Relaxed point defects in BaGa2Sb2 (Pnma)

Each is one defect in a periodic cell, named by the atoms that it adds and removes. Nearby atoms may have rearranged, and its site needn't be the most stable one. Unless it was free, the lattice is the bulk crystal's, which may come from another functional.

One interstitial Zn atom (Ba24Ga48Sb48Zn), loosely relaxed in r2SCAN+rVV10:
121
Lattice="0 0 -10.2619 0 -13.3111 0 -25.5427 0 0" pbc="T T T"
Sb -10.992 -9.905 -10.116
Sb -10.95 -5.546 -10.078
Sb -10.988 -1.178 -10.123
Sb -1.99 -12.187 -9.974
Sb -1.985 -7.755 -9.967
Sb -1.987 -3.311 -9.969
Ga -20.893 -9.978 -9.95
Ga -20.896 -5.541 -9.947
Ga -20.893 -1.107 -9.949
Ba -7.379 -9.884 -9.767
Ba -7.393 -1.21 -9.752
Zn -9.603 -12.194 -9.686
Ba -7.462 -5.542 -9.737
Ga -13.686 -9.99 -9.212
Ga -13.628 -5.546 -9.246
Ga -13.682 -1.121 -9.206
Sb -20.806 -12.188 -8.372
Ga -2.003 -9.969 -8.418
Sb -20.798 -7.749 -8.372
Ga -1.986 -5.525 -8.422
Sb -20.798 -3.314 -8.37
Ga -1.999 -1.084 -8.422
Ga -5.486 -12.197 -8.199
Sb -17.139 -9.996 -8.216
Ga -5.457 -7.746 -8.152
Sb -17.129 -5.554 -8.219
Ga -5.46 -3.343 -8.152
Sb -17.135 -1.113 -8.212
Ba -24.538 -12.222 -7.995
Ba -24.534 -7.785 -7.994
Ba -24.531 -3.349 -7.994
Ba -11.794 -7.759 -7.403
Ba -11.777 -3.323 -7.411
Ba -11.913 -12.192 -7.312
Ga -18.279 -12.203 -7.222
Sb -4.352 -9.979 -7.169
Ga -18.262 -7.764 -7.227
Ga -18.259 -3.33 -7.222
Sb -4.352 -1.09 -7.179
Sb -8.03 -12.217 -7.066
Sb -4.32 -5.536 -7.146
Ga -14.797 -10.007 -6.965
Sb -8.012 -7.781 -7.019
Ga -14.765 -5.561 -7.005
Sb -8.012 -3.337 -7.013
Ga -14.791 -1.119 -6.961
Ga -0.871 -9.976 -6.19
Ga -0.863 -5.539 -6.189
Ga -0.873 -1.102 -6.191
Ba -20.247 -9.968 -5.659
Ba -20.239 -5.536 -5.661
Ba -20.249 -1.104 -5.66
Sb -14.831 -12.21 -5.39
Ga -8.129 -9.999 -5.442
Sb -14.793 -7.779 -5.435
Ga -8.111 -5.549 -5.446
Sb -14.788 -3.334 -5.435
Ga -8.136 -1.104 -5.433
Sb -23.75 -10.011 -5.321
Sb -23.742 -5.576 -5.319
Sb -23.753 -1.141 -5.322
Sb -1.77 -12.174 -4.931
Sb -1.778 -7.737 -4.935
Sb -10.744 -5.529 -4.887
Sb -1.777 -3.301 -4.935
Ga -17.457 -12.195 -4.812
Sb -10.758 -9.962 -4.841
Ga -17.423 -7.758 -4.824
Ga -17.419 -3.324 -4.818
Sb -10.765 -1.107 -4.843
Ba -5.252 -12.211 -4.586
Ba -5.286 -7.768 -4.591
Ba -5.288 -3.334 -4.6
Ga -24.642 -12.211 -4.058
Ga -24.648 -7.772 -4.061
Ga -24.648 -3.341 -4.062
Ga -10.786 -12.183 -3.292
Ga -10.798 -7.714 -3.305
Ga -10.786 -3.337 -3.309
Sb -17.516 -9.964 -3.24
Sb -17.528 -5.532 -3.24
Sb -17.517 -1.096 -3.238
Sb -21.178 -12.211 -3.08
Sb -21.185 -7.774 -3.081
Sb -21.186 -3.338 -3.081
Ga -7.277 -9.966 -3.018
Ga -7.284 -5.544 -3.039
Ga -7.269 -1.113 -3.008
Ba -13.757 -9.976 -2.864
Ba -13.81 -5.556 -2.923
Ba -13.765 -1.145 -2.87
Ba -0.971 -9.963 -2.261
Ba -0.99 -5.528 -2.259
Ba -0.972 -1.091 -2.261
Ga -20.049 -9.98 -2.09
Sb -8.44 -7.733 -2.062
Ga -20.058 -5.547 -2.087
Sb -8.43 -3.33 -2.053
Ga -20.051 -1.113 -2.089
Sb -8.432 -12.187 -2.049
Sb -4.717 -9.982 -1.893
Sb -4.74 -5.553 -1.892
Sb -4.719 -1.132 -1.888
Ga -23.518 -12.22 -1.826
Ga -23.526 -7.782 -1.827
Ga -23.526 -3.346 -1.828
Ga -11.945 -12.205 -1.064
Ga -11.913 -7.682 -1.066
Ga -11.898 -3.409 -1.065
Ba -18.073 -12.189 -0.531
Ba -18.071 -7.753 -0.527
Ba -18.069 -3.316 -0.528
Ga -4.616 -12.203 -0.329
Sb -23.527 -9.994 -0.281
Ga -4.611 -7.745 -0.301
Sb -23.531 -5.557 -0.282
Ga -4.616 -3.345 -0.294
Sb -23.527 -1.121 -0.281
Sb -14.563 -12.22 -0.193
Sb -14.569 -7.78 -0.196
Sb -14.567 -3.34 -0.203

One interstitial Zn atom (Ba24Ga48Sb48Zn, charge +1, atomic moments summing to 0.5 μB), relaxed in r2SCAN+rVV10:
121
Lattice="0 0 -10.2619 0 -13.3111 0 -25.5427 0 0" pbc="T T T"
Sb -10.963 -9.931 -10.065
Sb -10.977 -5.533 -10.078
Sb -10.963 -1.129 -10.069
Sb -2.017 -12.191 -9.969
Ga -20.893 -9.973 -9.962
Sb -2.014 -7.753 -9.973
Ga -20.909 -5.54 -9.96
Sb -2.014 -3.316 -9.971
Ga -20.895 -1.107 -9.964
Ba -7.451 -9.995 -9.724
Ba -7.463 -5.557 -9.726
Ba -7.453 -1.123 -9.725
Ga -13.601 -9.924 -9.285
Ga -13.604 -1.184 -9.295
Ga -13.634 -5.555 -9.233
Sb -20.807 -12.186 -8.388
Ga -2.019 -9.964 -8.425
Sb -20.814 -7.742 -8.378
Ga -2.016 -5.528 -8.428
Sb -20.807 -3.317 -8.38
Ga -2.018 -1.092 -8.424
Ga -5.484 -12.205 -8.165
Sb -17.206 -9.929 -8.213
Ga -5.482 -7.764 -8.165
Sb -17.12 -5.552 -8.236
Ga -5.482 -3.331 -8.165
Sb -17.205 -1.178 -8.222
Zn -15.609 -12.206 -8.085
Ba -24.58 -12.219 -7.991
Ba -24.571 -7.782 -7.993
Ba -24.568 -3.345 -7.994
Ba -11.721 -12.193 -7.425
Ba -11.734 -7.72 -7.374
Ba -11.732 -3.347 -7.376
Ga -18.326 -12.201 -7.201
Sb -4.36 -9.977 -7.171
Ga -18.31 -7.686 -7.203
Sb -4.355 -5.538 -7.17
Ga -18.308 -3.401 -7.201
Sb -4.358 -1.104 -7.17
Sb -8.024 -12.218 -7.018
Ga -14.741 -9.851 -7.028
Sb -8.017 -7.776 -7.016
Ga -14.766 -5.561 -7.001
Sb -8.017 -3.347 -7.015
Ga -14.748 -1.286 -7.043
Ga -0.899 -9.974 -6.192
Ga -0.907 -5.536 -6.19
Ga -0.898 -1.102 -6.191
Ba -20.275 -9.956 -5.666
Ba -20.275 -1.112 -5.663
Ba -20.32 -5.532 -5.634
Sb -14.783 -12.224 -5.486
Ga -8.115 -9.986 -5.444
Sb -14.794 -7.738 -5.408
Ga -8.114 -5.553 -5.432
Sb -14.798 -3.373 -5.41
Ga -8.113 -1.119 -5.442
Sb -23.766 -10.011 -5.325
Sb -23.781 -5.572 -5.319
Sb -23.767 -1.137 -5.325
Sb -1.786 -12.173 -4.926
Sb -10.758 -9.969 -4.86
Sb -1.79 -7.739 -4.924
Sb -1.789 -3.297 -4.922
Sb -10.755 -1.104 -4.858
Ga -17.43 -12.197 -4.816
Ga -17.432 -7.749 -4.823
Sb -10.751 -5.539 -4.83
Ga -17.432 -3.333 -4.821
Ba -5.29 -12.213 -4.592
Ba -5.291 -7.776 -4.591
Ba -5.291 -3.343 -4.591
Ga -24.663 -12.209 -4.063
Ga -24.668 -7.778 -4.06
Ga -24.667 -3.33 -4.056
Ga -10.731 -12.184 -3.348
Sb -17.51 -9.966 -3.254
Ga -10.757 -7.752 -3.288
Ga -10.755 -3.31 -3.291
Sb -17.508 -1.094 -3.252
Sb -17.521 -5.533 -3.241
Sb -21.193 -12.209 -3.095
Sb -21.199 -7.778 -3.079
Sb -21.196 -3.33 -3.075
Ga -7.285 -9.981 -3.034
Ga -7.283 -5.549 -3.028
Ga -7.282 -1.113 -3.034
Ba -13.739 -9.981 -2.876
Ba -13.731 -5.558 -2.862
Ba -13.737 -1.136 -2.866
Ba -1 -9.966 -2.251
Ba -0.999 -5.528 -2.256
Ba -0.998 -1.086 -2.251
Ga -20.055 -9.986 -2.102
Ga -20.068 -5.547 -2.094
Ga -20.054 -1.1 -2.101
Sb -8.417 -12.195 -2.043
Sb -8.417 -7.761 -2.038
Sb -8.415 -3.319 -2.04
Sb -4.749 -10 -1.885
Sb -4.749 -5.563 -1.882
Sb -4.749 -1.125 -1.885
Ga -23.536 -12.218 -1.831
Ga -23.545 -7.787 -1.827
Ga -23.542 -3.34 -1.823
Ga -11.739 -12.193 -1.061
Ga -11.89 -7.747 -1.053
Ga -11.884 -3.336 -1.057
Ba -18.082 -12.187 -0.53
Ba -18.094 -7.743 -0.541
Ba -18.091 -3.324 -0.548
Ga -4.648 -12.208 -0.307
Sb -23.528 -9.997 -0.276
Ga -4.646 -7.771 -0.307
Sb -23.539 -5.558 -0.282
Ga -4.646 -3.334 -0.308
Sb -23.529 -1.115 -0.275
Sb -14.533 -12.215 -0.228
Sb -14.59 -7.754 -0.203
Sb -14.582 -3.379 -0.218

One interstitial C atom (Ba24CGa48Sb48, charge +2), loosely relaxed in r2SCAN+rVV10:
121
Lattice="0 0 -10.2619 0 -13.3111 0 -25.5427 0 0" pbc="T T T"
Sb -14.694 -12.196 -10.235
Sb -10.923 -5.564 -10.056
Sb -11.125 -1.22 -10.052
Sb -2.019 -12.187 -9.974
Sb -11.008 -10.009 -10.026
Ga -20.923 -9.915 -9.986
Sb -2.018 -7.753 -9.974
Ga -20.882 -5.479 -9.993
Sb -2.015 -3.314 -9.968
Ga -20.902 -1.044 -9.997
Ba -7.475 -10.012 -9.686
Ba -7.423 -5.577 -9.693
Ba -7.48 -1.149 -9.689
Ga -13.682 -1.697 -9.481
Ga -13.654 -9.935 -9.159
Ga -13.553 -5.625 -9.198
C -14.812 -0.389 -8.608
Sb -20.779 -12.139 -8.411
Ga -2.02 -9.964 -8.427
Sb -20.799 -7.687 -8.413
Ga -2.02 -5.53 -8.426
Sb -20.698 -3.238 -8.418
Ga -2.019 -1.083 -8.429
Sb -17.035 -0.988 -8.417
Sb -17.143 -9.934 -8.262
Sb -17.102 -5.526 -8.28
Ga -5.45 -3.34 -8.154
Ga -5.507 -12.217 -8.138
Ga -5.477 -7.788 -8.138
Ba -24.57 -12.196 -8.003
Ba -24.569 -7.76 -8.005
Ba -24.565 -3.321 -8.003
Ba -11.917 -12.221 -7.394
Ga -18.247 -12.128 -7.284
Ba -11.723 -7.81 -7.334
Ga -18.284 -7.711 -7.273
Ba -11.527 -3.45 -7.287
Ga -18.13 -3.284 -7.29
Sb -4.355 -9.995 -7.154
Sb -4.353 -1.109 -7.154
Sb -4.351 -5.554 -7.146
Sb -8.063 -12.237 -7.004
Ga -14.828 -9.946 -6.972
Sb -8.018 -7.813 -6.976
Ga -14.766 -5.54 -7.032
Sb -7.968 -3.36 -6.967
Ga -14.883 -0.811 -6.663
Ga -0.902 -9.959 -6.194
Ga -0.895 -5.524 -6.196
Ga -0.901 -1.085 -6.197
Ba -20.29 -9.911 -5.708
Ba -20.261 -5.474 -5.715
Ba -20.299 -1.055 -5.7
Sb -14.702 -3.239 -5.551
Sb -14.804 -7.75 -5.462
Ga -8.158 -10.031 -5.395
Ga -8.075 -5.588 -5.413
Ga -8.118 -1.112 -5.409
Sb -23.772 -9.989 -5.331
Sb -23.76 -5.551 -5.338
Sb -23.767 -1.117 -5.33
Sb -14.851 -11.992 -5.206
Sb -1.793 -12.162 -4.93
Ga -17.439 -7.704 -4.882
Sb -1.79 -7.72 -4.924
Sb -1.783 -3.287 -4.929
Ga -17.342 -3.246 -4.872
Ga -17.51 -12.134 -4.835
Sb -10.806 -10.062 -4.782
Sb -10.703 -5.63 -4.798
Sb -10.779 -1.1 -4.837
Ba -5.289 -12.226 -4.575
Ba -5.283 -7.807 -4.568
Ba -5.27 -3.354 -4.562
Ga -24.673 -12.191 -4.071
Ga -24.67 -7.748 -4.07
Ga -24.665 -3.32 -4.071
Ga -10.702 -3.345 -3.362
Sb -17.562 -9.89 -3.281
Sb -17.517 -5.473 -3.325
Sb -17.522 -1.039 -3.279
Ga -10.776 -12.25 -3.207
Ga -10.724 -7.829 -3.247
Sb -21.208 -12.154 -3.126
Sb -21.226 -7.711 -3.14
Sb -21.21 -3.288 -3.129
Ga -7.295 -10.019 -2.998
Ba -13.706 -5.645 -3.047
Ga -7.27 -5.573 -2.999
Ga -7.29 -1.118 -3.004
Ba -13.772 -1.141 -2.862
Ba -13.752 -9.925 -2.755
Ba -1.008 -9.949 -2.261
Ba -1 -5.512 -2.252
Ba -1.002 -1.078 -2.257
Ga -20.072 -5.501 -2.156
Ga -20.107 -9.9 -2.136
Ga -20.08 -1.063 -2.142
Sb -8.44 -12.226 -1.978
Sb -8.398 -7.786 -2.002
Sb -8.414 -3.337 -2.028
Sb -4.764 -10.024 -1.86
Sb -4.745 -5.584 -1.865
Sb -4.765 -1.129 -1.858
Ga -23.543 -12.192 -1.844
Ga -23.548 -7.743 -1.836
Ga -23.543 -3.312 -1.842
Ga -11.879 -3.476 -1.175
Ga -11.988 -12.26 -0.963
Ga -11.869 -7.769 -1.023
Ba -18.179 -12.082 -0.633
Ba -18.087 -7.696 -0.585
Ba -18.134 -3.299 -0.622
Sb -14.676 -3.702 -0.418
Ga -4.654 -12.217 -0.273
Sb -23.548 -9.965 -0.297
Ga -4.651 -7.794 -0.286
Sb -23.514 -5.514 -0.283
Ga -4.642 -3.346 -0.304
Sb -23.531 -1.089 -0.288
Sb -14.565 -7.786 -0.164

One interstitial C atom (Ba24CGa48Sb48), loosely relaxed in r2SCAN+rVV10:
121
Lattice="0 0 -10.2619 0 -13.3111 0 -25.5427 0 0" pbc="T T T"
Ga -20.892 -9.974 -9.986
Sb -1.99 -7.753 -9.952
Ga -20.875 -5.542 -9.991
Sb -10.981 -5.543 -10.029
Sb -1.99 -3.318 -9.953
Ga -20.873 -1.1 -9.989
Sb -10.981 -1.042 -10.024
Sb -1.993 -12.192 -9.95
Sb -11.369 -9.982 -9.74
Ba -7.461 -5.562 -9.658
Ba -7.462 -1.117 -9.657
Ga -14.524 -10.036 -9.626
Ba -7.561 -9.997 -9.637
Ga -13.678 -5.59 -9.275
Ga -13.683 -1.053 -9.276
Sb -20.765 -12.173 -8.404
Ga -2.001 -9.965 -8.408
Sb -20.77 -7.756 -8.402
Ga -1.998 -5.528 -8.407
Sb -20.797 -3.312 -8.418
Ga -2 -1.094 -8.404
C -13.005 -10.066 -8.344
Sb -17.144 -5.548 -8.272
Sb -17.145 -1.115 -8.275
Sb -16.991 -9.989 -8.233
Ga -5.47 -12.2 -8.115
Ga -5.479 -7.769 -8.114
Ga -5.473 -3.33 -8.11
Ba -24.535 -12.219 -7.998
Ba -24.533 -7.78 -7.999
Ba -24.534 -3.347 -7.999
Ba -11.781 -3.302 -7.399
Ga -18.212 -12.193 -7.267
Ga -18.22 -7.766 -7.271
Ba -11.732 -7.693 -7.297
Ga -18.28 -3.325 -7.275
Ba -11.685 -12.262 -7.225
Sb -4.336 -9.974 -7.132
Ga -14.797 -5.578 -7.051
Sb -4.331 -5.541 -7.132
Ga -14.8 -1.081 -7.054
Sb -4.333 -1.102 -7.13
Sb -7.97 -12.222 -6.933
Ga -14.448 -9.983 -6.933
Sb -7.992 -7.772 -6.944
Sb -7.999 -3.346 -6.943
Ga -0.864 -9.972 -6.186
Ga -0.86 -5.537 -6.184
Ga -0.86 -1.102 -6.182
Ba -20.248 -9.97 -5.691
Ba -20.235 -5.534 -5.704
Ba -20.228 -1.091 -5.703
Sb -14.812 -3.328 -5.552
Sb -14.755 -12.237 -5.433
Ga -8.07 -9.982 -5.366
Sb -14.771 -7.726 -5.427
Ga -8.084 -5.551 -5.359
Ga -8.066 -1.121 -5.363
Sb -23.733 -10.008 -5.328
Sb -23.734 -5.571 -5.323
Sb -23.734 -1.137 -5.323
Ga -17.388 -12.182 -4.859
Sb -1.76 -12.172 -4.92
Ga -17.403 -7.773 -4.863
Sb -1.762 -7.735 -4.918
Ga -17.435 -3.321 -4.883
Sb -1.758 -3.299 -4.915
Sb -10.691 -9.96 -4.783
Sb -10.698 -5.52 -4.743
Sb -10.681 -1.141 -4.747
Ba -5.257 -12.212 -4.536
Ba -5.255 -7.779 -4.539
Ba -5.258 -3.342 -4.541
Ga -24.639 -12.206 -4.064
Ga -24.641 -7.771 -4.064
Ga -24.634 -3.334 -4.055
Sb -17.508 -9.965 -3.275
Sb -17.506 -5.528 -3.305
Sb -17.499 -1.097 -3.307
Ga -10.725 -12.17 -3.222
Ga -10.742 -7.764 -3.185
Ga -10.688 -3.322 -3.189
Sb -21.179 -12.209 -3.116
Sb -21.182 -7.766 -3.116
Sb -21.171 -3.332 -3.114
Ba -13.704 -9.99 -2.965
Ga -7.236 -9.982 -2.966
Ga -7.23 -5.551 -2.959
Ba -13.712 -5.453 -2.988
Ba -13.696 -1.229 -3.018
Ga -7.229 -1.11 -2.96
Ba -0.984 -9.961 -2.242
Ba -0.967 -5.526 -2.242
Ba -0.969 -1.087 -2.241
Ga -20.053 -9.978 -2.133
Ga -20.031 -5.54 -2.137
Ga -20.026 -1.106 -2.137
Sb -8.382 -12.19 -1.981
Sb -8.383 -7.763 -1.973
Sb -8.351 -3.321 -1.961
Ga -23.511 -12.219 -1.839
Sb -4.721 -9.998 -1.817
Ga -23.514 -7.78 -1.839
Sb -4.705 -5.564 -1.825
Ga -23.499 -3.344 -1.83
Sb -4.708 -1.125 -1.825
Ga -11.945 -12.178 -1.041
Ga -11.955 -7.761 -0.994
Ga -11.847 -3.301 -0.997
Sb -14.686 -12.39 -0.579
Ba -18.099 -12.176 -0.57
Ba -18.091 -7.76 -0.572
Ba -18.035 -3.311 -0.591
Sb -14.67 -7.636 -0.524
Ga -4.634 -12.206 -0.252
Sb -23.524 -9.992 -0.294
Sb -23.513 -5.56 -0.286
Ga -4.63 -3.334 -0.25
Sb -23.512 -1.114 -0.287
Ga -4.632 -7.772 -0.247
Sb -14.535 -3.34 -0.239

One interstitial C atom (Ba24CGa48Sb48, charge +1, atomic moments summing to 0.5 μB), loosely relaxed in r2SCAN+rVV10:
121
Lattice="0 0 -10.2619 0 -13.3111 0 -25.5427 0 0" pbc="T T T"
Sb -10.986 -5.536 -10.086
Sb -10.993 -1.093 -10.099
Sb -11.065 -9.977 -10.05
Ga -20.657 -9.753 -10.017
Ga -20.909 -5.454 -9.998
Ga -20.88 -1.157 -9.983
Sb -2.028 -12.205 -9.942
Sb -2.016 -7.77 -9.944
Sb -2.019 -3.334 -9.944
Ba -7.496 -10.015 -9.706
Ba -7.479 -5.574 -9.708
Ba -7.481 -1.141 -9.708
Ga -13.65 -1.133 -9.26
Ga -13.763 -10.037 -9.238
Ga -13.646 -5.56 -9.24
C -19.641 -10.763 -8.614
Ga -2.031 -9.976 -8.392
Sb -20.808 -7.589 -8.434
Ga -2.024 -5.546 -8.393
Sb -20.79 -3.301 -8.388
Ga -2.031 -1.109 -8.396
Sb -17.095 -5.522 -8.263
Sb -17.08 -1.16 -8.321
Sb -17.496 -10.034 -8.242
Sb -20.796 -12.491 -8.115
Ga -5.5 -12.215 -8.145
Ga -5.5 -7.779 -8.144
Ga -5.494 -3.343 -8.141
Ba -24.618 -12.223 -7.972
Ba -24.563 -7.795 -7.973
Ba -24.565 -3.364 -7.971
Ba -11.746 -12.225 -7.416
Ba -11.782 -7.746 -7.408
Ba -11.749 -3.321 -7.416
Ga -18.322 -7.653 -7.303
Ga -18.255 -3.328 -7.286
Ga -18.225 -12.439 -7.088
Sb -4.375 -9.988 -7.148
Sb -4.368 -5.555 -7.142
Sb -4.372 -1.114 -7.146
Sb -8.032 -12.235 -7.001
Ga -14.894 -10.069 -7.005
Sb -8.037 -7.799 -7.001
Ga -14.761 -5.57 -7.007
Sb -8.029 -3.366 -6.993
Ga -14.76 -1.164 -7.025
Ga -0.906 -9.98 -6.156
Ga -0.911 -5.557 -6.151
Ga -0.907 -1.114 -6.16
Ba -20.277 -9.969 -5.774
Ba -20.285 -5.497 -5.663
Sb -14.789 -12.249 -5.475
Sb -14.83 -7.812 -5.502
Sb -14.75 -3.35 -5.453
Ba -20.241 -1.254 -5.524
Ga -8.134 -10.007 -5.421
Ga -8.13 -5.579 -5.418
Ga -8.129 -1.131 -5.422
Sb -23.763 -10.024 -5.312
Sb -23.777 -5.594 -5.265
Sb -23.755 -1.143 -5.316
Sb -1.773 -12.183 -4.88
Sb -10.78 -9.991 -4.862
Sb -1.793 -7.759 -4.874
Ga -17.448 -7.743 -4.908
Sb -10.771 -5.559 -4.852
Ga -17.375 -3.323 -4.887
Sb -1.807 -3.312 -4.894
Sb -10.771 -1.111 -4.85
Ga -17.363 -12.2 -4.72
Ba -5.293 -12.228 -4.568
Ba -5.3 -7.796 -4.569
Ba -5.31 -3.359 -4.567
Ga -24.634 -12.222 -4.03
Ga -24.657 -7.808 -4.008
Ga -24.687 -3.336 -4.048
Ga -10.767 -12.193 -3.307
Sb -17.522 -9.928 -3.308
Ga -10.768 -7.771 -3.312
Sb -17.535 -5.521 -3.317
Ga -10.757 -3.329 -3.319
Sb -21.218 -7.741 -3.171
Sb -17.5 -1.125 -3.233
Sb -21.167 -12.185 -3.119
Ga -7.292 -9.999 -3.015
Ga -7.296 -5.57 -3.01
Sb -21.252 -3.344 -3.043
Ga -7.295 -1.122 -3.015
Ba -13.785 -10.016 -2.903
Ba -13.774 -5.588 -2.914
Ba -13.759 -1.152 -2.896
Ba -0.944 -9.987 -2.183
Ga -20.041 -9.913 -2.177
Ba -1.006 -5.543 -2.228
Ba -1.001 -1.099 -2.22
Ga -20.072 -5.549 -2.134
Ga -20.068 -1.104 -2.118
Sb -8.436 -12.205 -2.029
Sb -8.443 -7.781 -2.024
Sb -8.428 -3.335 -2.036
Sb -4.753 -10.017 -1.862
Sb -4.759 -5.582 -1.862
Sb -4.761 -1.142 -1.86
Ga -23.485 -12.212 -1.802
Ga -23.495 -7.832 -1.779
Ga -23.598 -3.34 -1.793
Ga -11.926 -12.208 -1.09
Ga -11.903 -7.769 -1.084
Ga -11.886 -3.339 -1.094
Ba -18.166 -12.151 -0.573
Ba -18.023 -7.679 -0.626
Ba -18.081 -3.332 -0.591
Sb -14.627 -12.267 -0.255
Ga -4.661 -12.222 -0.286
Ga -4.652 -7.789 -0.283
Sb -23.543 -5.571 -0.275
Ga -4.654 -3.352 -0.283
Sb -23.354 -10.037 -0.187
Sb -14.578 -7.799 -0.226
Sb -14.573 -3.376 -0.241
Sb -23.523 -1.113 -0.249

One interstitial O atom (Ba24Ga48OSb48, charge -2), loosely relaxed in r2SCAN+rVV10:
121
Lattice="0 0 -10.2619 0 -13.3111 0 -25.5427 0 0" pbc="T T T"
Sb -10.994 -9.96 -10.089
Sb -10.995 -5.516 -10.093
Sb -10.997 -1.093 -10.094
Sb -2.24 -12.339 -9.96
Ga -20.552 -9.983 -10.021
Sb -2.229 -7.624 -9.955
Ga -20.843 -5.55 -9.997
Ga -20.838 -1.106 -9.995
Sb -2.07 -3.32 -9.896
Ba -7.517 -9.999 -9.714
Ba -7.508 -5.56 -9.721
Ba -7.513 -1.128 -9.722
O -0.114 -9.989 -9.393
Ga -13.646 -9.995 -9.199
Ga -13.65 -5.549 -9.215
Ga -13.652 -1.129 -9.214
Ga -1.906 -9.981 -8.573
Sb -20.721 -12.173 -8.442
Sb -20.727 -7.77 -8.439
Sb -20.773 -3.32 -8.413
Ga -2.098 -5.522 -8.337
Ga -2.097 -1.115 -8.337
Ba -24.667 -12.032 -8.205
Sb -17.095 -9.998 -8.236
Ba -24.657 -7.966 -8.196
Sb -17.101 -5.554 -8.243
Sb -17.101 -1.131 -8.242
Ga -5.573 -12.197 -8.134
Ga -5.567 -7.777 -8.133
Ga -5.565 -3.331 -8.144
Ba -24.621 -3.348 -7.959
Ba -11.789 -12.188 -7.415
Ba -11.781 -7.745 -7.414
Ba -11.783 -3.31 -7.408
Ga -18.237 -12.215 -7.264
Ga -18.238 -7.76 -7.264
Ga -18.257 -3.333 -7.262
Sb -4.391 -9.978 -7.193
Sb -4.458 -5.534 -7.129
Sb -4.458 -1.108 -7.13
Sb -8.108 -12.223 -6.999
Ga -14.766 -10.007 -6.97
Sb -8.101 -7.784 -6.999
Ga -14.764 -5.559 -6.983
Sb -8.096 -3.349 -7.007
Ga -14.766 -1.138 -6.982
Ga -1.092 -9.989 -6.147
Ga -0.941 -5.628 -6.126
Ga -0.951 -1.021 -6.117
Ba -20.246 -9.975 -5.713
Ba -20.262 -5.543 -5.713
Ba -20.265 -1.097 -5.718
Sb -14.738 -12.229 -5.438
Sb -23.743 -10.004 -5.395
Ga -8.151 -9.994 -5.421
Sb -14.735 -7.768 -5.446
Sb -23.786 -5.619 -5.366
Ga -8.172 -5.557 -5.429
Sb -14.758 -3.342 -5.434
Sb -23.79 -1.082 -5.366
Ga -8.171 -1.121 -5.43
Ga -17.378 -12.206 -4.881
Sb -10.794 -9.978 -4.862
Ga -17.374 -7.758 -4.881
Sb -10.814 -5.543 -4.861
Ga -17.397 -3.326 -4.877
Sb -1.779 -3.312 -4.88
Sb -10.809 -1.105 -4.857
Sb -1.809 -12.152 -4.705
Sb -1.804 -7.777 -4.729
Ba -5.307 -12.187 -4.58
Ba -5.301 -7.807 -4.581
Ba -5.312 -3.344 -4.576
Ga -24.645 -12.134 -4.055
Ga -24.647 -7.846 -4.055
Ga -24.613 -3.336 -4.105
Ga -10.774 -12.189 -3.323
Sb -17.408 -9.973 -3.332
Ga -10.775 -7.754 -3.323
Sb -17.47 -5.525 -3.298
Ga -10.794 -3.319 -3.327
Sb -17.47 -1.107 -3.297
Sb -21.102 -12.218 -3.124
Sb -21.1 -7.775 -3.123
Sb -21.149 -3.338 -3.126
Ga -7.297 -9.985 -3.02
Ga -7.309 -5.54 -3.043
Ga -7.31 -1.125 -3.046
Ba -13.747 -10.01 -2.895
Ba -13.764 -5.575 -2.888
Ba -13.764 -1.134 -2.885
Ga -19.912 -9.989 -2.173
Ba -0.95 -5.519 -2.22
Ba -0.937 -1.113 -2.217
Sb -8.441 -12.201 -2.061
Sb -8.443 -7.753 -2.059
Ga -19.996 -5.542 -2.139
Sb -8.465 -3.323 -2.061
Ga -19.993 -1.118 -2.139
Ga -23.437 -12.198 -1.859
Ga -23.436 -7.805 -1.858
Sb -4.811 -5.551 -1.874
Ga -23.496 -3.341 -1.862
Sb -4.813 -1.138 -1.882
Sb -4.792 -10 -1.833
Ba -0.777 -9.982 -1.74
Ga -11.882 -12.2 -1.091
Ga -11.884 -7.76 -1.089
Ga -11.905 -3.325 -1.094
Ba -17.991 -12.203 -0.593
Ba -17.997 -7.75 -0.596
Ba -18.051 -3.32 -0.566
Ga -4.807 -12.242 -0.295
Sb -23.091 -9.995 -0.316
Ga -4.797 -7.74 -0.293
Sb -23.475 -5.554 -0.301
Ga -4.695 -3.332 -0.281
Sb -23.47 -1.126 -0.291
Sb -14.534 -12.232 -0.208
Sb -14.537 -7.799 -0.205
Sb -14.566 -3.36 -0.217
